Relaxed structures from a DFT study of a Si dangling bond (backed by three Si, a centre of the Pb family) near the interface of SiO2 on Si(001) (model 2)

They can include metastable forms and reference structures, such as a clean host or a free molecule. Learned potentials proposed many of the starting structures, and made any amorphous part.

A reaction's end (FH7O84Si167), relaxed in r2SCAN:
259
Lattice="12.1738 0 0 0 12.1738 0 0.0833 -0.0539 29.9199" pbc="T T T"
H 12.148 8.201 0.067
Si 9.088 6.955 0.198
Si 7.027 10.728 0.558
Si 4.124 5.251 0.66
O 7.862 7.897 0.709
Si 0.888 0.366 0.865
O 8.665 5.542 0.872
Si 10.07 2.99 1.086
O 3.956 6.81 1.069
Si 11.185 7.75 1.088
O 2.032 11.403 1.141
Si 0.033 4.078 1.192
H 3.596 1.157 1.262
Si 4.96 1.742 1.25
Si 10.88 11.612 1.284
O 3.007 9.092 1.883
Si 7.328 8.831 1.965
Si 6.186 0.042 2.242
Si 8.749 4.588 2.207
Si 1.141 2.327 2.296
Si 4.744 3.755 2.366
Si 12.076 6.051 2.446
Si 3.575 7.647 2.417
Si 9.929 1.145 2.495
Si 11.008 9.63 2.487
Si 2.53 10.553 2.456
Si 6.749 4.278 3.521
Si 5.603 8.003 3.532
Si 9.043 9.179 3.64
Si 4.371 11.491 3.618
Si 7.954 0.648 3.663
Si 2.971 2.995 3.679
Si 1.817 6.663 3.69
Si 10.287 5.453 3.805
Si 0.655 10.214 3.836
Si 11.659 1.807 3.88
Si 6.144 6.119 4.903
Si 3.69 1.156 4.978
Si 7.321 2.482 4.987
Si 2.403 4.83 5.048
Si 9.655 7.335 5.048
Si 4.949 9.716 5.032
Si 8.514 10.984 5.04
Si 0.065 12.1 5.135
Si 10.981 3.655 5.155
Si 1.241 8.414 5.166
Si 5.5 1.828 6.35
Si 4.302 5.471 6.31
Si 1.909 0.557 6.423
Si 9.123 3.031 6.427
Si 7.871 6.694 6.41
Si 11.518 7.877 6.434
Si 3.115 9.085 6.411
Si 6.718 10.357 6.417
Si 10.356 11.533 6.417
Si 0.628 4.266 6.485
Si 6.109 0.012 7.744
Si 4.893 3.653 7.72
Si 9.752 1.191 7.766
Si 1.261 2.394 7.773
Si 8.513 4.866 7.772
Si 12.155 6.081 7.822
Si 3.692 7.262 7.751
Si 7.293 8.523 7.774
Si 10.956 9.717 7.787
Si 2.494 10.912 7.78
Si 7.934 0.581 9.117
Si 11.596 1.775 9.123
Si 3.078 3.032 9.12
Si 6.699 4.243 9.131
Si 1.845 6.707 9.127
Si 5.477 7.909 9.137
Si 9.122 9.113 9.129
Si 0.635 10.325 9.123
Si 4.305 11.567 9.125
Si 10.331 5.456 9.161
Si 3.678 1.198 10.497
Si 7.3 2.385 10.473
Si 10.956 3.594 10.471
Si 2.453 4.868 10.463
Si 6.11 6.093 10.483
Si 9.737 7.311 10.497
Si 1.238 8.528 10.513
Si 4.883 9.751 10.495
Si 8.539 10.94 10.495
Si 0.031 12.128 10.515
Si 9.128 2.957 11.821
Si 0.612 4.245 11.795
Si 4.284 5.478 11.823
Si 6.709 10.362 11.848
Si 1.869 0.56 11.88
Si 5.495 1.786 11.872
Si 7.921 6.725 11.859
Si 11.556 7.934 11.86
Si 3.056 9.181 11.872
Si 10.373 11.498 11.876
Si 1.258 2.435 13.145
Si 8.51 4.82 13.1
Si 12.133 6.065 13.135
Si 3.698 7.331 13.148
Si 9.721 1.13 13.217
Si 4.913 3.652 13.181
Si 7.361 8.595 13.228
Si 10.988 9.716 13.329
Si 6.045 12.121 13.269
Si 2.439 10.939 13.354
Si 1.809 6.735 14.384
Si 11.607 1.79 14.456
Si 3.091 3.032 14.504
Si 6.749 4.262 14.535
Si 10.28 5.425 14.471
Si 5.526 7.955 14.519
Si 7.879 0.514 14.605
Si 9.145 9.161 14.715
Si 0.606 10.341 14.772
Si 4.277 11.495 14.754
Si 2.552 4.977 15.692
Si 10.978 3.596 15.78
Si 6.36 6.197 15.823
Si 7.407 2.439 15.86
Si 9.41 7.107 15.881
Si 12.156 0.139 16.023
Si 3.676 1.276 15.964
Si 1.162 8.343 15.98
Si 4.865 9.564 16.124
Si 8.496 10.982 16.168
O 7.876 6.647 16.444
Si 0.62 4.476 16.948
Si 4.227 6.027 17.036
Si 11.493 7.279 17.142
Si 5.571 1.981 17.203
Si 9.358 2.606 17.193
Si 10.108 0.279 17.257
Si 1.805 0.899 17.346
Si 3.213 8.217 17.296
O 12.136 5.845 17.606
Si 6.752 9.954 17.552
O 5.313 3.325 18.085
H 2.171 11.944 18.239
O 6.028 0.844 18.262
Si 1.462 2.986 18.504
O 11.338 8.066 18.55
O 9.143 3.38 18.651
Si 4.264 4.393 18.704
O 2.993 8.522 18.901
O 2.886 3.596 19.043
Si 6.023 11.602 19.029
O 9.908 10.165 19.162
O 8.832 7.849 19.438
Si 7.277 8.388 19.36
Si 10.491 11.655 19.412
O 6.25 7.117 19.5
Si 10.241 8.647 19.559
O 4.53 11.369 19.629
O 0.459 2.899 19.776
O 12.061 11.676 19.873
O 4.873 4.928 20.104
Si 8.903 3.213 20.25
O 7.062 11.694 20.276
O 7.895 1.979 20.498
Si 2.932 8.324 20.509
H 7.049 9.2 20.578
O 9.647 0.062 20.672
Si 5.374 6.359 20.657
O 2.328 0.026 20.818
Si 8.118 0.471 21.036
O 10.31 2.889 20.974
O 8.24 4.503 20.979
O 4.063 7.259 20.998
O 1.433 7.914 20.956
O 10.968 8.69 20.992
Si 3.654 11.267 20.98
Si 11.897 2.748 21.197
O 3.238 9.733 21.221
Si 0.751 12.101 21.19
Si 12.185 7.917 21.732
O 0.166 1.31 21.785
O 11.69 6.381 21.786
O 6.307 6.001 21.94
O 4.557 11.706 22.238
O 0.153 3.863 22.266
Si 7.331 4.786 22.307
O 0.645 10.975 22.319
H 7.932 0.364 22.485
O 6.572 3.41 22.734
Si 12.004 5.291 22.924
O 0.099 8.627 23.198
O 8.229 5.211 23.593
Si 12.199 10.204 23.578
O 4.946 1.576 23.74
O 1.139 5.823 23.692
Si 4.582 0.012 23.774
O 10.687 10.748 23.801
O 10.8 5.276 23.981
Si 6.089 2.648 24.082
O 3.119 11.915 24.417
Si 9.418 4.797 24.619
O 5.682 11.416 24.658
O 7.307 1.865 24.826
O 9.531 3.186 24.788
O 8.171 10.63 24.762
O 6.259 8.885 24.939
O 0.933 10.5 24.897
O 5.564 6.348 24.973
Si 9.687 11.095 25.026
O 5.451 3.749 25.059
O 3.189 5.228 25.06
O 9.627 0.536 25.24
Si 1.605 5.442 25.177
Si 6.694 10.384 25.353
Si 8.797 1.917 25.465
Si 4.704 5.085 25.522
Si 2.356 11 25.499
O 0.846 4.046 25.58
Si 6.009 7.606 25.88
O 3.278 9.743 25.925
O 9.22 5.522 26.057
O 1.244 6.671 26.172
O 10.257 10.176 26.23
O 2.811 2.541 26.258
Si 1.306 2.949 26.683
O 7.365 7.289 26.701
O 0.368 1.597 26.857
O 4.821 7.91 26.938
O 2.101 11.829 26.871
H 3.391 2.216 26.954
O 6.657 10.503 26.988
O 8.711 2.198 27.053
O 4.742 5.126 27.137
Si 8.287 6.085 27.257
Si 3.706 9.003 27.311
O 11.989 8.512 27.491
Si 0.818 0.242 27.649
Si 1.062 7.443 27.582
Si 11.082 9.863 27.569
O 7.338 4.872 27.758
O 11.959 11.207 27.847
O 2.395 8.303 27.949
O 5.632 2.889 28.049
O 1.201 3.707 28.094
Si 5.819 4.488 28.145
O 5.533 0.275 28.278
O 4.404 10.052 28.345
Si 5.833 10.848 28.372
O 9.317 0.118 28.491
O 9.161 6.663 28.5
Si 8.877 1.679 28.559
O 0.87 6.272 28.702
O 9.983 9.759 28.776
F 3.291 2.031 28.863
H 2.51 1.502 29.069
Si 5.898 1.655 29.063
O 1.232 0.712 29.179
Si 1.312 4.793 29.266
O 7.496 1.714 29.389
O 9.896 2.618 29.395
O 5.506 5.077 29.611
Si 9.376 11.07 29.594
O 2.86 4.813 29.77

A reaction's end (FH7O84Si167), relaxed in r2SCAN:
259
Lattice="12.1738 0 0 0 12.1738 0 0.0833 -0.0539 29.9199" pbc="T T T"
H 12.12 8.182 0.065
Si 9.073 6.958 0.212
H 3.882 11.135 0.365
Si 7.051 10.754 0.515
Si 4.1 5.25 0.67
O 7.846 7.933 0.661
H 4.446 10.8 0.709
Si 0.87 0.411 0.827
O 8.605 5.579 0.923
F 3.471 1.269 0.985
Si 10.068 3.015 1.097
O 3.829 6.795 1.069
Si 11.162 7.767 1.104
Si 4.998 1.793 1.209
Si 0.025 4.111 1.23
O 1.867 11.344 1.192
Si 10.868 11.653 1.268
Si 7.306 8.849 1.931
O 2.913 9.075 1.934
Si 6.167 0.051 2.224
Si 8.73 4.595 2.228
Si 1.097 2.329 2.312
Si 4.739 3.77 2.383
Si 3.511 7.636 2.436
Si 9.894 1.16 2.493
Si 12.043 6.075 2.477
Si 10.977 9.665 2.477
Si 2.443 10.546 2.494
Si 6.738 4.284 3.546
Si 5.571 8.007 3.501
Si 9.014 9.192 3.624
Si 4.319 11.507 3.601
Si 7.921 0.669 3.663
Si 2.942 2.989 3.673
Si 1.778 6.665 3.73
Si 10.26 5.46 3.829
Si 11.619 1.812 3.891
Si 0.594 10.213 3.88
Si 6.117 6.137 4.902
Si 3.664 1.163 4.984
Si 7.292 2.486 5.006
Si 4.921 9.725 5.007
Si 8.482 10.993 5.032
Si 2.383 4.822 5.055
Si 9.621 7.351 5.051
Si 10.951 3.656 5.171
Si 1.201 8.415 5.197
Si 0.025 12.112 5.155
Si 4.279 5.478 6.312
Si 1.881 0.564 6.429
Si 5.471 1.831 6.361
Si 9.095 3.037 6.443
Si 7.841 6.706 6.414
Si 3.091 9.096 6.408
Si 6.685 10.362 6.407
Si 10.316 11.539 6.426
Si 0.606 4.262 6.492
Si 11.48 7.877 6.452
Si 6.082 0.012 7.747
Si 4.868 3.661 7.726
Si 3.669 7.271 7.75
Si 9.721 1.194 7.779
Si 1.237 2.396 7.784
Si 8.485 4.876 7.778
Si 12.129 6.079 7.829
Si 7.263 8.534 7.775
Si 10.924 9.724 7.797
Si 2.471 10.919 7.783
Si 7.905 0.582 9.125
Si 11.572 1.775 9.131
Si 3.055 3.038 9.126
Si 6.674 4.248 9.137
Si 1.822 6.713 9.127
Si 5.452 7.915 9.141
Si 9.092 9.118 9.136
Si 0.61 10.329 9.125
Si 4.28 11.571 9.13
Si 10.306 5.455 9.168
Si 3.657 1.203 10.502
Si 7.276 2.389 10.479
Si 10.932 3.595 10.477
Si 2.431 4.874 10.467
Si 6.087 6.098 10.487
Si 9.715 7.314 10.5
Si 1.216 8.532 10.516
Si 4.859 9.755 10.5
Si 8.514 10.944 10.503
Si 12.184 12.13 10.522
Si 9.106 2.956 11.826
Si 0.591 4.248 11.799
Si 4.263 5.481 11.827
Si 1.849 0.563 11.884
Si 5.473 1.79 11.879
Si 7.901 6.726 11.862
Si 11.535 7.936 11.862
Si 3.034 9.184 11.876
Si 6.685 10.364 11.854
Si 10.353 11.499 11.881
Si 1.24 2.438 13.148
Si 8.492 4.822 13.103
Si 12.114 6.068 13.14
Si 9.702 1.131 13.222
Si 4.893 3.656 13.186
Si 3.679 7.333 13.152
Si 7.343 8.596 13.23
Si 10.971 9.717 13.332
Si 6.024 12.124 13.274
Si 2.422 10.942 13.359
Si 1.793 6.734 14.389
Si 11.591 1.79 14.459
Si 3.073 3.035 14.51
Si 6.732 4.264 14.538
Si 10.263 5.424 14.476
Si 5.51 7.954 14.521
Si 7.861 0.513 14.609
Si 9.128 9.159 14.714
Si 0.591 10.342 14.776
Si 4.259 11.497 14.761
Si 2.533 4.977 15.701
Si 10.964 3.596 15.785
Si 6.345 6.197 15.826
Si 7.392 2.441 15.861
Si 9.394 7.108 15.883
Si 12.141 0.14 16.026
Si 3.659 1.28 15.971
Si 1.152 8.344 15.983
Si 4.853 9.565 16.125
Si 8.481 10.978 16.165
O 7.86 6.649 16.448
Si 0.602 4.478 16.961
Si 4.215 6.025 17.041
Si 11.48 7.283 17.14
Si 5.559 1.983 17.206
Si 9.345 2.599 17.192
Si 10.092 0.269 17.257
Si 3.206 8.218 17.298
Si 1.787 0.903 17.352
O 12.115 5.848 17.613
Si 6.745 9.947 17.551
O 5.305 3.323 18.096
H 2.156 11.942 18.236
O 6.028 0.84 18.254
Si 1.449 2.99 18.519
O 11.334 8.086 18.539
O 9.137 3.371 18.651
Si 4.257 4.393 18.712
O 3.001 8.526 18.904
O 2.878 3.598 19.047
Si 6.021 11.6 19.023
O 9.89 10.159 19.198
O 8.833 7.835 19.434
Si 7.279 8.379 19.356
Si 10.476 11.653 19.414
O 6.253 7.107 19.497
Si 10.238 8.638 19.567
O 4.526 11.367 19.615
O 0.462 2.908 19.803
O 12.05 11.678 19.857
O 4.865 4.929 20.112
Si 8.899 3.209 20.25
O 7.057 11.694 20.272
O 7.88 1.984 20.504
Si 2.942 8.329 20.512
H 7.054 9.192 20.574
O 9.639 0.075 20.671
Si 5.379 6.358 20.66
O 2.324 0.032 20.79
Si 8.108 0.474 21.036
O 10.304 2.878 20.975
O 8.246 4.507 20.973
O 4.077 7.269 21.005
O 1.444 7.906 20.952
O 10.97 8.648 20.998
Si 3.65 11.276 20.967
Si 11.887 2.733 21.215
O 3.243 9.741 21.222
Si 0.75 12.092 21.171
Si 12.201 7.895 21.735
O 0.156 1.288 21.786
O 11.727 6.354 21.81
O 6.316 5.999 21.941
O 4.55 11.739 22.217
O 0.129 3.829 22.309
Si 7.358 4.8 22.311
O 0.671 10.943 22.277
H 7.919 0.362 22.484
O 6.617 3.424 22.769
Si 12.032 5.271 22.958
O 0.124 8.612 23.196
O 8.282 5.247 23.571
Si 12.232 10.195 23.553
O 4.989 1.579 23.75
O 1.185 5.769 23.711
Si 4.603 0.018 23.761
O 10.725 10.749 23.765
O 10.848 5.3 24.041
Si 6.139 2.638 24.105
O 3.145 11.941 24.42
Si 9.445 4.795 24.613
O 5.709 11.386 24.605
O 9.557 3.178 24.708
O 8.223 10.658 24.706
O 7.351 1.838 24.841
O 5.673 6.329 24.94
O 6.361 8.877 24.928
O 0.961 10.511 24.865
O 3.277 5.229 25.007
Si 9.741 11.095 25.001
O 5.512 3.728 25.107
O 9.693 0.536 25.225
Si 1.69 5.394 25.184
Si 6.757 10.397 25.31
Si 8.863 1.914 25.434
Si 4.781 5.098 25.499
Si 2.39 10.984 25.475
O 1.029 3.962 25.604
O 3.307 9.692 25.808
Si 6.084 7.597 25.854
O 9.212 5.457 26.075
O 1.303 6.607 26.192
O 10.3 10.161 26.199
O 2.939 2.437 26.624
O 7.403 7.263 26.727
O 0.482 1.547 26.814
Si 1.402 2.905 26.784
O 4.857 7.888 26.864
O 6.747 10.565 26.939
O 2.165 11.729 26.891
O 8.821 2.243 27.015
O 4.754 5.174 27.116
H 3.657 2.696 27.211
Si 3.747 8.994 27.209
Si 8.299 6.039 27.279
O 12.032 8.498 27.477
Si 11.131 9.865 27.546
Si 1.114 7.435 27.575
Si 0.914 0.216 27.669
O 7.326 4.835 27.781
O 12.002 11.205 27.816
O 2.449 8.313 27.892
O 5.467 2.935 28.072
O 1.118 3.703 28.146
O 5.552 0.309 28.241
Si 5.79 4.53 28.16
O 4.469 10.069 28.186
Si 5.881 10.877 28.303
O 9.305 0.148 28.479
Si 8.926 1.722 28.525
O 9.176 6.605 28.523
O 0.95 6.295 28.735
O 10.015 9.78 28.744
Si 5.92 1.688 29.015
O 1.254 0.713 29.176
O 7.507 1.84 29.286
Si 1.314 4.795 29.3
O 9.927 2.638 29.401
O 5.491 5.141 29.619
Si 9.4 11.085 29.567
O 2.889 4.705 29.743

A reaction's end (FH7O84Si167), relaxed in r2SCAN:
259
Lattice="12.1738 0 0 0 12.1738 0 0.0833 -0.0539 29.9199" pbc="T T T"
H 12.124 8.191 0.064
Si 9.073 6.957 0.215
F 4.23 11.249 0.379
H 3.269 11.342 0.446
Si 7.039 10.755 0.507
Si 4.099 5.272 0.669
O 7.849 7.929 0.671
Si 0.878 0.423 0.833
O 8.615 5.575 0.924
Si 10.058 3.017 1.095
O 3.822 6.818 1.069
Si 11.166 7.765 1.1
H 3.489 1.341 1.166
Si 4.912 1.769 1.214
Si 0.02 4.112 1.221
O 1.97 11.394 1.202
Si 10.878 11.648 1.267
Si 7.305 8.859 1.928
O 2.912 9.098 1.955
Si 6.147 0.054 2.207
Si 8.732 4.6 2.237
Si 1.126 2.349 2.306
Si 4.748 3.775 2.359
Si 3.515 7.651 2.442
Si 9.903 1.161 2.49
Si 12.049 6.076 2.476
Si 10.977 9.662 2.475
Si 2.461 10.553 2.562
Si 6.735 4.29 3.54
Si 5.577 8.015 3.505
Si 7.911 0.673 3.644
Si 9.012 9.198 3.625
Si 4.348 11.509 3.631
Si 2.966 3.014 3.676
Si 1.783 6.671 3.73
Si 10.265 5.468 3.829
Si 11.634 1.821 3.88
Si 0.578 10.226 3.888
Si 6.12 6.141 4.901
Si 3.672 1.175 4.987
Si 7.299 2.491 4.998
Si 4.929 9.72 5.027
Si 8.48 11.005 5.025
Si 2.386 4.832 5.064
Si 9.626 7.359 5.051
Si 10.961 3.663 5.166
Si 1.207 8.424 5.196
Si 0.025 12.129 5.161
Si 4.285 5.485 6.316
Si 1.888 0.573 6.431
Si 5.481 1.84 6.361
Si 9.101 3.041 6.436
Si 7.845 6.711 6.413
Si 3.094 9.098 6.417
Si 6.696 10.366 6.415
Si 10.314 11.548 6.425
Si 0.608 4.269 6.496
Si 11.483 7.887 6.452
Si 6.087 0.019 7.748
Si 4.875 3.667 7.728
Si 9.723 1.203 7.779
Si 1.24 2.402 7.787
Si 8.491 4.88 7.774
Si 12.132 6.087 7.83
Si 3.671 7.274 7.756
Si 7.271 8.537 7.779
Si 10.926 9.733 7.795
Si 2.474 10.926 7.785
Si 7.908 0.589 9.126
Si 11.574 1.78 9.132
Si 3.06 3.043 9.127
Si 6.681 4.254 9.137
Si 1.824 6.716 9.131
Si 5.457 7.92 9.142
Si 9.099 9.123 9.139
Si 0.613 10.336 9.125
Si 4.285 11.576 9.131
Si 10.309 5.461 9.167
Si 3.66 1.207 10.503
Si 7.279 2.394 10.48
Si 10.935 3.6 10.477
Si 2.434 4.877 10.469
Si 6.092 6.103 10.487
Si 9.719 7.318 10.502
Si 1.218 8.537 10.515
Si 4.863 9.76 10.501
Si 8.518 10.949 10.503
Si 12.187 12.135 10.522
Si 9.109 2.961 11.827
Si 0.593 4.25 11.799
Si 4.267 5.484 11.826
Si 1.852 0.567 11.884
Si 5.476 1.794 11.879
Si 7.904 6.73 11.863
Si 11.539 7.939 11.863
Si 3.037 9.187 11.876
Si 6.688 10.368 11.854
Si 10.356 11.503 11.882
Si 1.242 2.441 13.148
Si 8.494 4.825 13.104
Si 12.117 6.071 13.14
Si 9.704 1.135 13.222
Si 4.895 3.66 13.186
Si 3.681 7.336 13.15
Si 7.344 8.6 13.231
Si 10.974 9.72 13.332
Si 6.026 12.127 13.274
Si 2.424 10.945 13.359
Si 1.796 6.736 14.388
Si 11.593 1.793 14.459
Si 3.074 3.038 14.509
Si 6.734 4.266 14.539
Si 10.266 5.426 14.476
Si 5.511 7.957 14.521
Si 7.863 0.515 14.607
Si 9.131 9.162 14.713
Si 0.593 10.345 14.775
Si 4.261 11.499 14.761
Si 2.536 4.979 15.701
Si 10.966 3.598 15.785
Si 6.346 6.2 15.826
Si 7.392 2.441 15.861
Si 9.397 7.11 15.883
Si 12.143 0.141 16.026
Si 3.659 1.282 15.969
Si 1.154 8.346 15.98
Si 4.853 9.566 16.127
Si 8.481 10.98 16.163
O 7.862 6.651 16.446
Si 0.604 4.48 16.961
Si 4.217 6.026 17.04
Si 11.483 7.286 17.138
Si 5.558 1.982 17.206
Si 9.346 2.6 17.191
Si 10.091 0.27 17.253
Si 3.204 8.216 17.299
Si 1.788 0.905 17.352
Si 6.747 9.948 17.549
O 12.117 5.85 17.611
O 5.308 3.325 18.093
H 2.16 11.944 18.234
O 6.017 0.839 18.257
Si 1.452 2.992 18.52
O 11.338 8.089 18.536
O 9.136 3.371 18.649
Si 4.26 4.394 18.711
O 2.99 8.515 18.905
O 2.881 3.599 19.047
Si 6.019 11.596 19.022
O 9.891 10.158 19.197
O 8.835 7.832 19.424
Si 7.281 8.38 19.354
Si 10.475 11.653 19.409
O 6.253 7.111 19.497
Si 10.24 8.636 19.563
O 4.525 11.35 19.613
O 0.465 2.912 19.804
O 12.052 11.683 19.844
O 4.871 4.927 20.111
Si 8.899 3.207 20.248
O 7.056 11.693 20.27
O 7.88 1.982 20.5
Si 2.934 8.318 20.514
H 7.063 9.193 20.573
O 9.639 0.074 20.666
Si 5.382 6.357 20.66
O 2.326 0.026 20.79
Si 8.108 0.472 21.033
O 10.303 2.873 20.971
O 8.247 4.505 20.971
O 4.075 7.263 21.005
O 1.439 7.889 20.959
O 10.968 8.64 20.995
Si 3.649 11.263 20.965
Si 11.887 2.73 21.213
O 3.23 9.731 21.221
Si 0.75 12.089 21.162
Si 12.194 7.887 21.74
O 0.158 1.284 21.78
O 11.714 6.348 21.824
O 6.322 6 21.939
O 4.554 11.716 22.215
O 0.123 3.823 22.312
Si 7.36 4.798 22.31
O 0.658 10.933 22.26
H 7.921 0.361 22.481
O 6.612 3.426 22.767
Si 12.028 5.263 22.966
O 0.112 8.612 23.198
Si 12.216 10.198 23.542
O 8.291 5.239 23.567
O 4.99 1.563 23.731
O 1.189 5.756 23.709
Si 4.604 0.003 23.757
O 10.711 10.757 23.754
Si 6.134 2.625 24.094
O 10.854 5.285 24.06
O 3.14 11.938 24.409
Si 9.443 4.791 24.623
O 5.701 11.37 24.61
O 9.549 3.176 24.736
O 8.222 10.659 24.697
O 7.348 1.825 24.824
O 5.713 6.297 24.925
O 6.373 8.866 24.921
O 0.939 10.53 24.852
O 3.292 5.245 24.999
Si 9.736 11.101 24.998
O 5.498 3.702 25.105
O 9.688 0.539 25.239
Si 1.702 5.388 25.181
Si 6.761 10.388 25.312
Si 8.845 1.909 25.447
Si 4.795 5.087 25.491
Si 2.38 10.973 25.453
O 1.065 3.946 25.605
Si 6.088 7.58 25.836
O 3.273 9.659 25.756
O 9.202 5.465 26.078
O 1.296 6.596 26.186
O 10.306 10.171 26.195
O 2.954 2.402 26.669
O 7.387 7.26 26.745
O 0.5 1.541 26.829
Si 1.423 2.898 26.796
O 4.823 7.845 26.803
O 6.768 10.554 26.938
O 2.17 11.702 26.881
O 8.767 2.232 27.027
O 4.761 5.162 27.107
H 3.688 2.721 27.206
Si 3.737 8.971 27.154
Si 8.291 6.037 27.287
O 12.027 8.5 27.469
Si 11.13 9.87 27.544
Si 1.107 7.434 27.563
Si 0.932 0.202 27.667
O 7.327 4.827 27.791
O 12.007 11.206 27.83
O 2.443 8.31 27.871
O 5.445 2.94 28.104
O 1.122 3.706 28.149
O 4.478 10.047 28.099
O 5.573 0.314 28.181
Si 5.787 4.53 28.169
Si 5.868 10.876 28.287
O 9.292 0.157 28.496
Si 8.877 1.723 28.542
O 9.174 6.607 28.526
O 0.94 6.301 28.729
O 10.014 9.785 28.741
Si 5.873 1.665 29.027
O 1.308 0.679 29.18
O 7.463 1.829 29.315
Si 1.311 4.805 29.297
O 9.884 2.652 29.403
O 5.485 5.175 29.612
Si 9.392 11.084 29.569
O 2.884 4.724 29.746
